Relaxed structures: I41/amd Sn(100) on I4/mcm KInTe2(100)

7 cells of Sn(100) on 2 of KInTe2(100), with [012] along [010]; the film is strained by +1.7% and −4.4% in the plane and +1.8% along its normal. The learned potential PET-MAD placed the film on the substrate, for up to three pairs of terminations. DFT then relaxed up to 6 Å on each side of the interface, with the rest of the substrate held and the rest of the film rigid, and the same atoms of each slab alone.

The interface (In24K24Sn56Te48), relaxed in r2SCAN+rVV10:
152
Lattice="0 8.6211 0 -14.6714 0 0 0 0 50.4" pbc="T T F"
Te -7.337 1.601 6.986
Te -0.001 1.601 6.986
Te -11.004 7.028 6.992
Te -3.668 7.028 6.992
In -12.839 0.004 8.424
In -9.168 0.004 8.424
In -5.503 0.004 8.424
In -1.833 0.004 8.424
K -12.834 4.316 8.703
K -9.174 4.314 8.704
K -5.498 4.316 8.703
K -1.839 4.314 8.704
Te -11.004 1.516 9.966
Te -3.668 1.516 9.966
Te -7.337 7.109 9.967
Te -0.001 7.109 9.967
Te -7.336 2.77 11.357
Te -0.001 2.77 11.357
Te -11.002 5.85 11.358
Te -3.666 5.85 11.358
K -12.838 0 12.86
K -9.17 0 12.86
K -5.502 0 12.86
K -1.834 0 12.86
In -12.838 4.311 12.86
In -9.17 4.311 12.86
In -5.502 4.311 12.86
In -1.834 4.311 12.86
Te -11.004 2.788 14.382
Te -3.668 2.788 14.382
Te -7.336 5.833 14.382
Te 0 5.833 14.382
Te -7.336 1.523 15.647
Te 0 1.523 15.647
Te -11.004 7.098 15.647
Te -3.668 7.098 15.647
In -12.838 0 17.17
In -9.17 0 17.17
In -5.502 0 17.17
In -1.834 0 17.17
K -12.838 4.311 17.17
K -9.17 4.311 17.17
K -5.502 4.311 17.17
K -1.834 4.311 17.17
Te -11.004 1.523 18.693
Te -3.668 1.523 18.693
Te -7.336 7.098 18.693
Te 0 7.098 18.693
Te -7.336 2.788 19.958
Te 0 2.788 19.958
Te -11.004 5.833 19.958
Te -3.668 5.833 19.958
K -12.838 0 21.481
K -9.17 0 21.481
K -5.502 0 21.481
K -1.834 0 21.481
In -12.838 4.311 21.481
In -9.17 4.311 21.481
In -5.502 4.311 21.481
In -1.834 4.311 21.481
Te -11.004 2.788 23.003
Te -3.668 2.788 23.003
Te -7.336 5.833 23.003
Te 0 5.833 23.003
Te -7.336 1.523 24.268
Te 0 1.523 24.268
Te -11.004 7.098 24.268
Te -3.668 7.098 24.268
In -12.838 0 25.791
In -9.17 0 25.791
In -5.502 0 25.791
In -1.834 0 25.791
K -12.838 4.311 25.791
K -9.17 4.311 25.791
K -5.502 4.311 25.791
K -1.834 4.311 25.791
Te -11.004 1.524 27.308
Te -3.666 1.524 27.308
Te -7.335 7.096 27.309
Te -0.001 7.096 27.307
Te -14.658 2.723 28.56
Te -7.333 2.724 28.557
Te -10.996 5.896 28.556
Te -3.677 5.894 28.565
In -12.831 4.318 30.035
In -9.168 4.307 30.025
In -5.501 4.298 30.039
In -1.829 4.309 30.018
K -9.166 0 30.073
K -5.495 0.003 30.089
K -12.837 8.616 30.083
K -1.831 8.619 30.094
Te -10.99 2.736 31.494
Te -3.657 2.749 31.499
Te -7.343 5.882 31.494
Te -0.003 5.867 31.499
Sn -0.781 1.25 34.343
Sn -2.775 7.323 34.348
Sn -7.001 2.486 34.413
Sn -11.219 6.097 34.433
Sn -9.123 8.598 34.42
Sn -5.934 7.998 34.53
Sn -12.27 0.626 34.56
Sn -13.293 3.7 34.602
Sn -1.769 4.304 34.617
Sn -4.928 4.89 34.618
Sn -3.878 1.838 34.734
Sn -10.145 3.076 34.661
Sn -8.054 5.535 34.663
Sn -14.32 6.782 34.726
Sn -0.765 1.232 37.398
Sn -7.029 2.488 37.441
Sn -2.785 7.373 37.41
Sn -9.108 8.619 37.444
Sn -12.227 0.655 37.544
Sn -11.196 6.131 37.455
Sn -5.91 8.05 37.525
Sn -13.296 3.688 37.579
Sn -1.724 4.343 37.594
Sn -4.924 4.926 37.587
Sn -3.854 1.894 37.673
Sn -10.108 3.13 37.651
Sn -8.022 5.58 37.657
Sn -14.288 6.809 37.668
Sn -9.013 0.111 40.586
Sn -12.331 0.491 40.584
Sn -0.63 1.343 40.586
Sn -3.948 1.722 40.584
Sn -6.917 2.575 40.586
Sn -10.236 2.954 40.584
Sn -13.205 3.806 40.586
Sn -1.852 4.186 40.584
Sn -4.821 5.038 40.586
Sn -8.14 5.417 40.584
Sn -11.109 6.269 40.586
Sn -14.427 6.649 40.584
Sn -2.725 7.501 40.586
Sn -6.044 7.88 40.584
Sn -12.182 0.695 43.557
Sn -0.777 1.148 43.56
Sn -3.799 1.927 43.557
Sn -7.065 2.379 43.56
Sn -10.086 3.159 43.557
Sn -13.352 3.611 43.56
Sn -1.703 4.39 43.557
Sn -4.969 4.843 43.56
Sn -7.99 5.622 43.557
Sn -11.257 6.074 43.56
Sn -14.278 6.853 43.557
Sn -2.873 7.306 43.56
Sn -5.894 8.085 43.557
Sn -9.161 8.537 43.56

The strained slab of I41/amd Sn(100) alone (Sn56), relaxed in r2SCAN+rVV10:
56
Lattice="0 8.6211 0 -14.6714 0 0 0 0 22.4" pbc="T T F"
Sn -12.19 0.695 6.693
Sn -0.753 1.188 6.694
Sn -3.807 1.927 6.694
Sn -7.041 2.419 6.695
Sn -10.094 3.159 6.695
Sn -13.327 3.65 6.696
Sn -1.71 4.39 6.695
Sn -4.944 4.882 6.695
Sn -7.998 5.621 6.695
Sn -11.232 6.113 6.694
Sn -14.286 6.852 6.695
Sn -2.849 7.346 6.694
Sn -5.903 8.085 6.693
Sn -9.136 8.577 6.694
Sn -12.213 0.66 9.669
Sn -0.735 1.214 9.669
Sn -3.83 1.892 9.67
Sn -7.023 2.446 9.67
Sn -10.118 3.123 9.67
Sn -13.31 3.677 9.671
Sn -1.733 4.355 9.67
Sn -4.925 4.909 9.67
Sn -8.02 5.586 9.67
Sn -11.212 6.139 9.669
Sn -14.308 6.817 9.67
Sn -2.829 7.372 9.669
Sn -5.925 8.05 9.668
Sn -9.117 8.603 9.669
Sn -9.002 0.131 12.688
Sn -12.32 0.51 12.686
Sn -0.618 1.363 12.688
Sn -3.936 1.742 12.686
Sn -6.906 2.594 12.688
Sn -10.224 2.974 12.686
Sn -13.193 3.826 12.688
Sn -1.84 4.205 12.686
Sn -4.81 5.057 12.688
Sn -8.128 5.437 12.686
Sn -11.098 6.289 12.688
Sn -14.416 6.668 12.686
Sn -2.714 7.521 12.688
Sn -6.032 7.9 12.686
Sn -12.17 0.715 15.658
Sn -0.765 1.167 15.661
Sn -3.787 1.947 15.658
Sn -7.053 2.399 15.661
Sn -10.075 3.178 15.658
Sn -13.341 3.631 15.661
Sn -1.691 4.41 15.658
Sn -4.957 4.862 15.661
Sn -7.979 5.641 15.658
Sn -11.245 6.094 15.661
Sn -14.267 6.873 15.658
Sn -2.861 7.325 15.661
Sn -5.883 8.105 15.658
Sn -9.149 8.557 15.661
